Relaxed structures from a DFT study of these cases:
- MoO2Br2 adsorbed on AlN(0001), with NH2 on three in four of the top Al atoms and NH3 on the rest
- the reaction N-H* + MoO2Br2 → N-MoO2Br* + HBr on AlN(0001), with NH2 on three in four of the top Al atoms and NH3 on the rest
- the reaction N-H* + MoO2Br2 → N-MoOBr2(OH)* on AlN(0001), with NH2 on three in four of the top Al atoms and NH3 on the rest
- the reaction MoO2Br2 → MoO2Br2* (in which the surface's N-H bond parts) on AlN(0001), with NH2 on three in four of the top Al atoms and NH3 on the rest

They can include metastable forms and reference structures, such as a clean host or a free molecule. Learned potentials proposed many of the starting structures, and made any amorphous part.

A slab (Al48Br2H36MoN60O2), relaxed in r2SCAN+rVV10 with the first 57 atoms held:
149
Lattice="10.7517 0 0 -5.3759 9.3113 0 0 0 30" pbc="T T F"
H 1.787 0.009 6
H -0.886 1.552 6
H 1.786 3.095 6
H 7.163 3.113 6
H 4.49 4.656 6
H 1.787 6.216 6
H 7.163 6.199 6
H -0.885 7.759 6
H 1.787 9.303 6
N 7.169 0.002 7.022
N 4.48 1.552 7.023
N 9.854 1.552 7.022
N 1.793 3.106 7.022
N 7.169 3.103 7.022
N -0.896 4.656 7.023
N 4.478 4.656 7.022
N -3.583 6.209 7.023
N 1.793 6.206 7.022
N -0.897 7.76 7.023
N 4.48 7.759 7.023
N -3.583 9.31 7.023
Al 3.621 0.063 7.587
Al 0.896 1.552 7.617
Al 6.199 1.552 7.587
Al 3.62 3.04 7.587
Al -1.755 3.167 7.587
Al 0.823 4.656 7.587
Al 6.272 4.656 7.617
Al -1.755 6.144 7.587
Al 3.62 6.271 7.587
Al 0.896 7.76 7.617
Al 6.199 7.759 7.587
Al 3.621 9.248 7.587
N 3.584 0 9.482
N 8.96 0 9.482
N 0.896 1.552 9.482
N 6.272 1.552 9.482
N -1.792 3.104 9.482
N 3.584 3.104 9.482
N 0.896 4.656 9.482
N 6.272 4.656 9.482
N -1.792 6.208 9.482
N 3.584 6.208 9.482
N -4.48 7.759 9.482
N 0.896 7.759 9.482
Al 1.792 0 10.07
Al 7.168 0 10.07
Al -0.896 1.552 10.07
Al 4.48 1.552 10.07
Al 1.792 3.104 10.07
Al 7.168 3.104 10.07
Al -0.896 4.656 10.07
Al 4.48 4.656 10.07
Al -3.584 6.208 10.07
Al 1.792 6.208 10.07
Al -0.896 7.759 10.07
Al 4.48 7.759 10.07
N 1.79 0.006 11.948
N 1.788 3.1 11.948
N 4.485 4.653 11.948
N 1.79 6.213 11.948
N 7.165 6.202 11.948
N -0.89 7.76 11.947
N 7.165 -0.001 11.954
N -0.894 1.551 11.953
N 4.482 1.553 11.958
N 7.168 3.106 11.954
N -0.896 4.654 11.957
N 4.479 7.761 11.955
Al 8.956 0.003 12.57
Al 0.894 1.554 12.582
Al 6.276 1.554 12.573
Al 3.578 3.108 12.562
Al 8.959 3.098 12.571
Al 0.902 4.658 12.558
Al 6.272 4.653 12.583
Al -1.794 6.213 12.556
Al 3.584 6.201 12.557
Al -4.474 7.759 12.554
Al 0.897 7.762 12.582
Al -1.793 9.307 12.559
N 3.572 3.106 14.441
N 0.903 4.663 14.435
N -1.793 6.215 14.433
N 3.587 6.197 14.434
N -4.473 7.758 14.429
N -1.794 9.306 14.437
N 0.892 1.556 14.462
N 6.272 1.559 14.463
N -1.786 3.101 14.46
N 6.272 4.651 14.463
N 0.898 7.763 14.462
N 3.579 9.307 14.457
Al 4.469 1.551 14.985
Al -0.892 4.667 14.974
Al 4.488 7.75 14.976
Al 1.792 -0.001 15.066
Al 7.159 0.003 15.092
Al 9.859 1.541 15.091
Al 1.78 3.107 15.075
Al 7.175 3.113 15.095
Al 4.482 4.647 15.073
Al -3.584 6.209 15.067
Al 1.799 6.215 15.063
Al -0.897 7.757 15.075
N 7.046 0.032 16.933
N 1.817 0.055 16.924
N 9.876 1.401 16.937
N 4.358 1.582 16.923
N 1.667 3.15 16.938
N 7.274 3.207 16.942
N 4.498 4.547 16.935
N -0.848 4.738 16.911
N 7.107 6.214 16.925
N 1.876 6.29 16.92
N -0.885 7.731 16.949
N 4.527 7.665 16.913
H 0.935 0.474 17.224
H 3.464 1.13 17.196
H 4.377 2.573 17.224
H -0.004 4.228 17.227
H 7.195 5.247 17.238
H -0.812 5.73 17.204
H 5.373 7.13 17.189
H 3.663 7.191 17.227
H -0.077 8.299 17.217
H 1.619 2.22 17.341
H -1.698 4.309 17.285
H 5.324 4.979 17.335
H 1.096 6.8 17.319
H -1.67 8.25 17.33
H 4.585 8.611 17.296
H 7.085 0.906 17.435
H 5.122 1.064 17.356
H 9.029 1.055 17.366
H 7.958 2.62 17.397
H 2.48 3.558 17.386
H 3.734 5.049 17.374
H 1.816 5.384 17.371
H -2.865 6.682 17.372
H -3.565 8.46 17.378
H -0.457 2.1 17.535
H 6.445 3.251 17.519
H 2.01 8.603 17.53
O -0.074 9.241 19.607
Br 0.563 5.949 20.176
Br -3.04 7.693 20.174
Mo -0.687 7.968 20.52
O -0.472 8.395 22.124

A slab (Al48Br2H36MoN60O2), relaxed in r2SCAN+rVV10 with the first 57 atoms held:
149
Lattice="10.7517 0 0 -5.3759 9.3113 0 0 0 30" pbc="T T F"
H 1.787 0.009 6
H -0.886 1.552 6
H 1.786 3.095 6
H 7.163 3.113 6
H 4.49 4.656 6
H 1.787 6.216 6
H 7.163 6.199 6
H -0.885 7.759 6
H 1.787 9.303 6
N 7.169 0.002 7.022
N 4.48 1.552 7.023
N 9.854 1.552 7.022
N 1.793 3.106 7.022
N 7.169 3.103 7.022
N -0.896 4.656 7.023
N 4.478 4.656 7.022
N -3.583 6.209 7.023
N 1.793 6.206 7.022
N -0.897 7.76 7.023
N 4.48 7.759 7.023
N -3.583 9.31 7.023
Al 3.621 0.063 7.587
Al 0.896 1.552 7.617
Al 6.199 1.552 7.587
Al 3.62 3.04 7.587
Al -1.755 3.167 7.587
Al 0.823 4.656 7.587
Al 6.272 4.656 7.617
Al -1.755 6.144 7.587
Al 3.62 6.271 7.587
Al 0.896 7.76 7.617
Al 6.199 7.759 7.587
Al 3.621 9.248 7.587
N 3.584 0 9.482
N 8.96 0 9.482
N 0.896 1.552 9.482
N 6.272 1.552 9.482
N -1.792 3.104 9.482
N 3.584 3.104 9.482
N 0.896 4.656 9.482
N 6.272 4.656 9.482
N -1.792 6.208 9.482
N 3.584 6.208 9.482
N -4.48 7.759 9.482
N 0.896 7.759 9.482
Al 1.792 0 10.07
Al 7.168 0 10.07
Al -0.896 1.552 10.07
Al 4.48 1.552 10.07
Al 1.792 3.104 10.07
Al 7.168 3.104 10.07
Al -0.896 4.656 10.07
Al 4.48 4.656 10.07
Al -3.584 6.208 10.07
Al 1.792 6.208 10.07
Al -0.896 7.759 10.07
Al 4.48 7.759 10.07
N 1.79 0.007 11.945
N 7.163 6.204 11.945
N -0.889 7.757 11.946
N -0.892 1.549 11.952
N 4.48 1.554 11.957
N 1.786 3.103 11.951
N 7.169 3.108 11.951
N -0.894 4.655 11.958
N 4.483 4.652 11.951
N 1.794 6.212 11.952
N 4.477 7.759 11.958
N 1.788 9.309 11.951
Al 8.953 0.003 12.567
Al 0.895 1.554 12.584
Al 6.278 1.555 12.565
Al 3.575 3.106 12.565
Al 8.961 3.097 12.566
Al 0.903 4.661 12.569
Al 6.272 4.654 12.578
Al -1.797 6.212 12.553
Al 3.585 6.199 12.567
Al -4.474 7.763 12.552
Al 0.898 7.759 12.584
Al -1.793 9.304 12.552
N 6.274 1.563 14.449
N -1.781 3.096 14.449
N -1.805 6.212 14.429
N -4.472 7.768 14.427
N -1.791 9.298 14.426
N 0.896 1.555 14.463
N 3.564 3.099 14.45
N 0.902 4.674 14.455
N 6.273 4.654 14.456
N 3.599 6.192 14.455
N 0.897 7.757 14.463
N 3.571 9.309 14.452
Al 4.473 1.543 14.968
Al -0.899 4.665 14.971
Al 4.488 7.76 14.971
Al 1.8 0.004 15.064
Al 7.153 0.004 15.091
Al 9.858 1.539 15.09
Al 1.769 3.111 15.091
Al 7.181 3.111 15.08
Al 4.491 4.629 15.073
Al 1.811 6.223 15.091
Al 7.158 6.214 15.061
Al -0.898 7.75 15.063
N 1.874 0.099 16.922
N 7.001 0.064 16.933
N 9.886 1.393 16.934
N 4.411 1.471 16.894
N 1.587 3.18 16.934
N 7.279 3.223 16.925
N 4.533 4.447 16.928
N -0.951 4.751 16.904
N 7.029 6.234 16.923
N 1.919 6.373 16.93
N -0.865 7.647 16.925
N 4.579 7.765 16.904
H 1.041 0.586 17.247
H 5.199 0.897 17.216
H 3.511 1.02 17.17
H -1.853 4.361 17.207
H 7.039 5.266 17.238
H -0.883 5.755 17.178
H 5.419 7.213 17.18
H -0.045 8.162 17.242
H 4.685 8.744 17.205
H 4.486 2.414 17.282
H -0.18 4.196 17.282
H 3.62 4.266 17.324
H 3.713 7.372 17.282
H 7.162 0.932 17.421
H 9.05 1.126 17.432
H 7.924 2.644 17.44
H 6.408 3.323 17.431
H 1.756 4.07 17.386
H -2.934 6.655 17.401
H -1.635 8.117 17.387
H -3.535 8.52 17.405
H -0.34 2.079 17.46
H 1.93 2.442 17.535
H 4.973 5.19 17.456
H 2.537 5.806 17.49
H 1.087 6.557 17.474
H 1.972 8.594 17.474
O 3.802 2.614 19.692
O 3.29 5.281 19.654
Br 6.542 4.533 20.223
Mo 4.2 4.081 20.405
Br 3.586 3.999 22.718

A slab (Al48Br2H36MoN60O2), relaxed in r2SCAN+rVV10 with the first 57 atoms held:
149
Lattice="10.7517 0 0 -5.3759 9.3113 0 0 0 30" pbc="T T F"
H 1.787 0.009 6
H -0.886 1.552 6
H 1.786 3.095 6
H 7.163 3.113 6
H 4.49 4.656 6
H 1.787 6.216 6
H 7.163 6.199 6
H -0.885 7.759 6
H 1.787 9.303 6
N 7.169 0.002 7.022
N 4.48 1.552 7.023
N 9.854 1.552 7.022
N 1.793 3.106 7.022
N 7.169 3.103 7.022
N -0.896 4.656 7.023
N 4.478 4.656 7.022
N -3.583 6.209 7.023
N 1.793 6.206 7.022
N -0.897 7.76 7.023
N 4.48 7.759 7.023
N -3.583 9.31 7.023
Al 3.621 0.063 7.587
Al 0.896 1.552 7.617
Al 6.199 1.552 7.587
Al 3.62 3.04 7.587
Al -1.755 3.167 7.587
Al 0.823 4.656 7.587
Al 6.272 4.656 7.617
Al -1.755 6.144 7.587
Al 3.62 6.271 7.587
Al 0.896 7.76 7.617
Al 6.199 7.759 7.587
Al 3.621 9.248 7.587
N 3.584 0 9.482
N 8.96 0 9.482
N 0.896 1.552 9.482
N 6.272 1.552 9.482
N -1.792 3.104 9.482
N 3.584 3.104 9.482
N 0.896 4.656 9.482
N 6.272 4.656 9.482
N -1.792 6.208 9.482
N 3.584 6.208 9.482
N -4.48 7.759 9.482
N 0.896 7.759 9.482
Al 1.792 0 10.07
Al 7.168 0 10.07
Al -0.896 1.552 10.07
Al 4.48 1.552 10.07
Al 1.792 3.104 10.07
Al 7.168 3.104 10.07
Al -0.896 4.656 10.07
Al 4.48 4.656 10.07
Al -3.584 6.208 10.07
Al 1.792 6.208 10.07
Al -0.896 7.759 10.07
Al 4.48 7.759 10.07
N -0.89 1.549 11.948
N 1.784 3.103 11.947
N 7.168 3.106 11.946
N 4.483 4.652 11.946
N -0.891 7.758 11.948
N 1.797 0.008 11.95
N 4.476 1.55 11.963
N -0.898 4.659 11.961
N 1.792 6.215 11.952
N 7.167 6.204 11.951
N 4.481 7.76 11.952
N 1.787 9.305 11.953
Al 8.957 0.003 12.56
Al 0.897 1.553 12.585
Al 6.278 1.555 12.559
Al 3.573 3.11 12.561
Al 8.959 3.095 12.561
Al 0.902 4.661 12.563
Al 6.27 4.651 12.576
Al -1.794 6.218 12.566
Al 3.587 6.202 12.559
Al -4.473 7.765 12.553
Al 0.89 7.758 12.588
Al -1.79 9.298 12.573
N 6.275 1.562 14.437
N 3.559 3.106 14.439
N 8.965 3.093 14.441
N 6.268 4.647 14.449
N 0.9 4.675 14.444
N 3.599 6.2 14.437
N -4.471 7.773 14.424
N 3.576 9.309 14.438
N 0.9 1.553 14.463
N -1.794 6.224 14.457
N 0.88 7.757 14.475
N -1.779 9.285 14.467
Al 4.478 1.558 14.955
Al -0.899 4.656 14.958
Al 4.488 7.762 14.973
Al 1.795 0.002 15.078
Al 7.162 0.008 15.067
Al 9.859 1.539 15.088
Al 1.767 3.114 15.089
Al 7.175 3.107 15.082
Al 4.481 4.642 15.077
Al 1.815 6.223 15.07
Al 7.147 6.21 15.05
Al -0.891 7.74 15.125
N 7.018 0.033 16.894
N 1.876 0.116 16.935
N 9.866 1.384 16.925
N 4.407 1.628 16.87
N 1.562 3.198 16.922
N 7.274 3.198 16.926
N 4.505 4.476 16.919
N -1.005 4.676 16.875
N 6.971 6.206 16.875
N 1.954 6.38 16.895
N 4.573 7.758 16.898
H 4.495 2.622 17.145
H -1.918 4.259 17.135
N -0.858 7.874 17.132
H 1.048 0.625 17.243
H 3.508 1.228 17.19
H 5.389 7.161 17.158
H 0.005 8.457 17.16
H -1.617 8.55 17.25
H 4.712 8.722 17.223
H 5.164 1.107 17.307
H -0.241 4.114 17.264
H 7.067 5.267 17.251
H -0.957 5.61 17.272
H 3.696 7.384 17.27
H 7.092 0.876 17.441
H 9.034 1.058 17.395
H 7.89 2.58 17.432
H 1.697 4.085 17.386
H 3.643 4.272 17.406
H 2.608 5.772 17.367
H 1.974 8.552 17.428
H -0.403 2.064 17.496
H 1.845 2.458 17.549
H 6.43 3.356 17.461
H 5.06 5.111 17.477
H 1.153 6.47 17.502
H -3.176 6.764 17.459
H -3.533 8.578 17.486
O 0.09 6.007 19.146
O -2.521 6.994 19.279
Mo -0.887 7.337 19.532
Br 5.324 0.354 19.79
Br -0.83 7.116 21.964

A slab (Al48Br2H36MoN60O2), relaxed in r2SCAN+rVV10 with the first 57 atoms held:
149
Lattice="10.7517 0 0 -5.3759 9.3113 0 0 0 30" pbc="T T F"
H 1.787 0.009 6
H -0.886 1.552 6
H 1.786 3.095 6
H 7.163 3.113 6
H 4.49 4.656 6
H 1.787 6.216 6
H 7.163 6.199 6
H -0.885 7.759 6
H 1.787 9.303 6
N 7.169 0.002 7.022
N 4.48 1.552 7.023
N 9.854 1.552 7.022
N 1.793 3.106 7.022
N 7.169 3.103 7.022
N -0.896 4.656 7.023
N 4.478 4.656 7.022
N -3.583 6.209 7.023
N 1.793 6.206 7.022
N -0.897 7.76 7.023
N 4.48 7.759 7.023
N -3.583 9.31 7.023
Al 3.621 0.063 7.587
Al 0.896 1.552 7.617
Al 6.199 1.552 7.587
Al 3.62 3.04 7.587
Al -1.755 3.167 7.587
Al 0.823 4.656 7.587
Al 6.272 4.656 7.617
Al -1.755 6.144 7.587
Al 3.62 6.271 7.587
Al 0.896 7.76 7.617
Al 6.199 7.759 7.587
Al 3.621 9.248 7.587
N 3.584 0 9.482
N 8.96 0 9.482
N 0.896 1.552 9.482
N 6.272 1.552 9.482
N -1.792 3.104 9.482
N 3.584 3.104 9.482
N 0.896 4.656 9.482
N 6.272 4.656 9.482
N -1.792 6.208 9.482
N 3.584 6.208 9.482
N -4.48 7.759 9.482
N 0.896 7.759 9.482
Al 1.792 0 10.07
Al 7.168 0 10.07
Al -0.896 1.552 10.07
Al 4.48 1.552 10.07
Al 1.792 3.104 10.07
Al 7.168 3.104 10.07
Al -0.896 4.656 10.07
Al 4.48 4.656 10.07
Al -3.584 6.208 10.07
Al 1.792 6.208 10.07
Al -0.896 7.759 10.07
Al 4.48 7.759 10.07
N 1.792 0.008 11.947
N 4.484 4.651 11.949
N 7.163 6.203 11.947
N -0.89 7.757 11.946
N -0.892 1.549 11.952
N 4.479 1.553 11.959
N 1.786 3.103 11.95
N 7.169 3.108 11.95
N -0.895 4.655 11.958
N 1.794 6.213 11.951
N 4.479 7.76 11.956
N 1.788 9.309 11.952
Al 8.954 0.004 12.566
Al 0.896 1.554 12.584
Al 6.278 1.556 12.565
Al 3.574 3.108 12.566
Al 8.96 3.096 12.566
Al 0.903 4.661 12.566
Al 6.271 4.653 12.581
Al -1.797 6.212 12.555
Al 3.587 6.2 12.563
Al -4.473 7.764 12.552
Al 0.896 7.759 12.582
Al -1.792 9.303 12.557
N 6.275 1.564 14.448
N 3.562 3.101 14.449
N -1.803 6.213 14.433
N 3.601 6.194 14.446
N -4.47 7.771 14.426
N -1.787 9.294 14.437
N 3.572 9.309 14.449
N 0.897 1.554 14.464
N -1.784 3.095 14.45
N 0.901 4.675 14.45
N 6.27 4.652 14.458
N 0.894 7.759 14.462
Al 4.474 1.548 14.964
Al -0.899 4.662 14.969
Al 4.489 7.759 14.97
Al 1.8 0.004 15.068
Al 7.155 0.005 15.084
Al 9.858 1.538 15.09
Al 1.767 3.114 15.09
Al 7.178 3.112 15.089
Al 4.486 4.634 15.083
Al 1.814 6.225 15.076
Al 7.155 6.213 15.059
Al -0.895 7.743 15.072
N 1.877 0.102 16.931
N 6.999 0.057 16.926
N 9.886 1.388 16.933
N 4.421 1.506 16.894
N 1.577 3.175 16.929
N 7.289 3.214 16.932
N 4.52 4.442 16.926
N -0.968 4.747 16.896
N 7.012 6.234 16.907
N 1.951 6.381 16.91
N 4.577 7.753 16.899
N -0.858 7.681 16.965
H 1.034 0.583 17.243
H 5.209 0.937 17.22
H 3.522 1.068 17.183
H 4.513 2.468 17.238
H -1.874 4.356 17.192
H -0.906 5.735 17.192
H 5.41 7.181 17.166
H -0.031 8.229 17.215
H 4.694 8.723 17.217
H -0.203 4.198 17.294
H 7.04 5.278 17.254
H 3.703 7.362 17.263
H 7.165 0.925 17.414
H 9.055 1.102 17.428
H 7.946 2.638 17.435
H 1.735 4.048 17.413
H 3.647 4.203 17.376
H 2.575 5.754 17.398
H -3.006 6.696 17.428
H -1.632 8.213 17.352
H -3.541 8.526 17.419
H -0.358 2.083 17.465
H 1.876 2.413 17.523
H 6.438 3.334 17.467
H 5.02 5.102 17.506
H 1.127 6.501 17.481
H 1.978 8.586 17.461
O 0.366 5.861 19.485
O -2.293 6.485 19.586
Br -0.24 9.233 20.064
Mo -0.774 6.887 20.178
Br -0.795 6.396 22.524

A slab (Al48Br2H36MoN60O2), relaxed in r2SCAN+rVV10 with the first 57 atoms held:
149
Lattice="10.7517 0 0 -5.3759 9.3113 0 0 0 30" pbc="T T F"
H 1.787 0.009 6
H -0.886 1.552 6
H 1.786 3.095 6
H 7.163 3.113 6
H 4.49 4.656 6
H 1.787 6.216 6
H 7.163 6.199 6
H -0.885 7.759 6
H 1.787 9.303 6
N 7.169 0.002 7.022
N 4.48 1.552 7.023
N 9.854 1.552 7.022
N 1.793 3.106 7.022
N 7.169 3.103 7.022
N -0.896 4.656 7.023
N 4.478 4.656 7.022
N -3.583 6.209 7.023
N 1.793 6.206 7.022
N -0.897 7.76 7.023
N 4.48 7.759 7.023
N -3.583 9.31 7.023
Al 3.621 0.063 7.587
Al 0.896 1.552 7.617
Al 6.199 1.552 7.587
Al 3.62 3.04 7.587
Al -1.755 3.167 7.587
Al 0.823 4.656 7.587
Al 6.272 4.656 7.617
Al -1.755 6.144 7.587
Al 3.62 6.271 7.587
Al 0.896 7.76 7.617
Al 6.199 7.759 7.587
Al 3.621 9.248 7.587
N 3.584 0 9.482
N 8.96 0 9.482
N 0.896 1.552 9.482
N 6.272 1.552 9.482
N -1.792 3.104 9.482
N 3.584 3.104 9.482
N 0.896 4.656 9.482
N 6.272 4.656 9.482
N -1.792 6.208 9.482
N 3.584 6.208 9.482
N -4.48 7.759 9.482
N 0.896 7.759 9.482
Al 1.792 0 10.07
Al 7.168 0 10.07
Al -0.896 1.552 10.07
Al 4.48 1.552 10.07
Al 1.792 3.104 10.07
Al 7.168 3.104 10.07
Al -0.896 4.656 10.07
Al 4.48 4.656 10.07
Al -3.584 6.208 10.07
Al 1.792 6.208 10.07
Al -0.896 7.759 10.07
Al 4.48 7.759 10.07
N 1.792 0.008 11.947
N 4.483 4.651 11.949
N 7.163 6.203 11.947
N -0.89 7.757 11.946
N -0.892 1.549 11.952
N 4.48 1.553 11.96
N 1.786 3.103 11.95
N 7.169 3.108 11.95
N -0.895 4.655 11.958
N 1.794 6.213 11.951
N 4.479 7.76 11.956
N 1.788 9.309 11.951
Al 8.954 0.004 12.566
Al 0.896 1.554 12.584
Al 6.278 1.556 12.566
Al 3.575 3.108 12.565
Al 8.96 3.096 12.567
Al 0.903 4.661 12.566
Al 6.271 4.653 12.58
Al -1.797 6.212 12.555
Al 3.587 6.2 12.563
Al -4.473 7.764 12.552
Al 0.896 7.76 12.582
Al -1.792 9.303 12.557
N 6.275 1.564 14.449
N 3.563 3.101 14.449
N 0.901 4.675 14.45
N -1.802 6.212 14.432
N 3.601 6.194 14.445
N -4.47 7.772 14.425
N -1.786 9.294 14.437
N 0.897 1.555 14.464
N -1.783 3.095 14.451
N 6.27 4.653 14.457
N 0.893 7.759 14.462
N 3.571 9.309 14.45
Al 4.474 1.548 14.964
Al -0.899 4.662 14.969
Al 4.489 7.76 14.969
Al 1.8 0.004 15.068
Al 7.154 0.005 15.087
Al 9.858 1.538 15.09
Al 1.768 3.114 15.089
Al 7.178 3.113 15.09
Al 4.486 4.634 15.083
Al 1.814 6.226 15.074
Al 7.155 6.213 15.057
Al -0.895 7.743 15.072
N 1.879 0.099 16.931
N 6.995 0.057 16.93
N 9.888 1.389 16.934
N 4.424 1.503 16.893
N 1.579 3.176 16.93
N 7.293 3.217 16.933
N 4.524 4.444 16.926
N -0.96 4.747 16.897
N 7.015 6.239 16.906
N 1.957 6.379 16.907
N 4.58 7.757 16.898
N -0.864 7.676 16.966
H 1.041 0.587 17.245
H 5.215 0.933 17.216
H 3.526 1.064 17.183
H 4.518 2.465 17.239
H -1.865 4.358 17.199
H -0.899 5.737 17.19
H 5.412 7.186 17.166
H -0.034 8.213 17.228
H 4.698 8.729 17.211
H -0.192 4.199 17.291
H 7.044 5.283 17.253
H 3.705 7.369 17.264
H -1.634 8.218 17.349
H 7.171 0.923 17.417
H 9.058 1.106 17.432
H 7.952 2.642 17.435
H 1.747 4.052 17.406
H 3.656 4.205 17.385
H 2.595 5.76 17.386
H -2.99 6.695 17.414
H -3.551 8.519 17.411
H -0.352 2.084 17.462
H 1.884 2.417 17.524
H 6.443 3.335 17.469
H 5.032 5.102 17.502
H 1.141 6.492 17.49
H 1.977 8.584 17.461
O 0.446 5.946 19.51
O -2.266 6.233 19.544
Br -0.591 9.216 20.078
Mo -0.827 6.821 20.177
Br -0.849 6.318 22.52

A slab (Al48Br2H36MoN60O2), relaxed in r2SCAN+rVV10 with the first 57 atoms held:
149
Lattice="10.7517 0 0 -5.3759 9.3113 0 0 0 30" pbc="T T F"
H 1.787 0.009 6
H -0.886 1.552 6
H 1.786 3.095 6
H 7.163 3.113 6
H 4.49 4.656 6
H 1.787 6.216 6
H 7.163 6.199 6
H -0.885 7.759 6
H 1.787 9.303 6
N 7.169 0.002 7.022
N 4.48 1.552 7.023
N 9.854 1.552 7.022
N 1.793 3.106 7.022
N 7.169 3.103 7.022
N -0.896 4.656 7.023
N 4.478 4.656 7.022
N -3.583 6.209 7.023
N 1.793 6.206 7.022
N -0.897 7.76 7.023
N 4.48 7.759 7.023
N -3.583 9.31 7.023
Al 3.621 0.063 7.587
Al 0.896 1.552 7.617
Al 6.199 1.552 7.587
Al 3.62 3.04 7.587
Al -1.755 3.167 7.587
Al 0.823 4.656 7.587
Al 6.272 4.656 7.617
Al -1.755 6.144 7.587
Al 3.62 6.271 7.587
Al 0.896 7.76 7.617
Al 6.199 7.759 7.587
Al 3.621 9.248 7.587
N 3.584 0 9.482
N 8.96 0 9.482
N 0.896 1.552 9.482
N 6.272 1.552 9.482
N -1.792 3.104 9.482
N 3.584 3.104 9.482
N 0.896 4.656 9.482
N 6.272 4.656 9.482
N -1.792 6.208 9.482
N 3.584 6.208 9.482
N -4.48 7.759 9.482
N 0.896 7.759 9.482
Al 1.792 0 10.07
Al 7.168 0 10.07
Al -0.896 1.552 10.07
Al 4.48 1.552 10.07
Al 1.792 3.104 10.07
Al 7.168 3.104 10.07
Al -0.896 4.656 10.07
Al 4.48 4.656 10.07
Al -3.584 6.208 10.07
Al 1.792 6.208 10.07
Al -0.896 7.759 10.07
Al 4.48 7.759 10.07
N 1.792 0.007 11.946
N 7.163 6.203 11.946
N -0.89 7.757 11.946
N -0.892 1.549 11.951
N 4.48 1.554 11.959
N 1.787 3.103 11.951
N 7.168 3.108 11.951
N -0.895 4.655 11.958
N 4.483 4.651 11.951
N 1.794 6.213 11.951
N 4.478 7.759 11.957
N 1.787 9.31 11.952
Al 8.954 0.003 12.566
Al 0.895 1.554 12.582
Al 6.277 1.556 12.568
Al 3.575 3.107 12.568
Al 8.96 3.096 12.566
Al 0.903 4.661 12.566
Al 6.271 4.654 12.582
Al -1.797 6.212 12.553
Al 3.586 6.199 12.565
Al -4.474 7.762 12.552
Al 0.897 7.76 12.582
Al -1.792 9.304 12.556
N 0.902 4.675 14.45
N -1.803 6.213 14.43
N 3.599 6.193 14.448
N -4.471 7.768 14.426
N -1.788 9.298 14.433
N 3.573 9.308 14.45
N 0.895 1.555 14.46
N 6.274 1.564 14.453
N -1.784 3.096 14.451
N 3.564 3.099 14.454
N 6.27 4.654 14.461
N 0.896 7.759 14.461
Al 4.475 1.545 14.976
Al -0.9 4.664 14.967
Al 4.489 7.758 14.97
Al 1.799 0.006 15.06
Al 7.156 0.005 15.089
Al 9.858 1.539 15.089
Al 1.767 3.111 15.086
Al 7.178 3.113 15.091
Al 4.485 4.633 15.085
Al 1.812 6.225 15.077
Al 7.158 6.213 15.06
Al -0.896 7.747 15.068
N 1.867 0.104 16.92
N 7.015 0.053 16.927
N 9.877 1.379 16.932
N 4.411 1.49 16.909
N 1.571 3.169 16.928
N 7.294 3.221 16.935
N 4.532 4.452 16.929
N -0.951 4.741 16.898
N 7.041 6.233 16.919
N 1.939 6.374 16.915
N -0.868 7.664 16.946
N 4.578 7.752 16.902
H 1.019 0.573 17.234
H 3.505 1.055 17.185
H -1.849 4.338 17.201
H 7.075 5.269 17.248
H -0.89 5.734 17.192
H 5.412 7.192 17.178
H -0.04 8.193 17.228
H 4.685 8.726 17.214
H 5.186 0.914 17.253
H 4.502 2.447 17.265
H -0.172 4.187 17.267
H 3.706 7.357 17.266
H -1.635 8.193 17.349
H 7.119 0.909 17.449
H 9.031 1.087 17.399
H 7.934 2.616 17.428
H 1.784 4.035 17.402
H 3.672 4.224 17.407
H 2.557 5.757 17.421
H -2.929 6.677 17.387
H -3.54 8.521 17.395
H -0.387 2.075 17.481
H 1.871 2.396 17.508
H 6.435 3.324 17.46
H 5.058 5.104 17.495
H 1.108 6.521 17.472
H 1.954 8.578 17.478
O 0.066 9.043 19.652
Br 0.5 5.7 20.156
Br -2.995 7.677 20.164
Mo -0.63 7.79 20.53
O -0.403 8.167 22.145
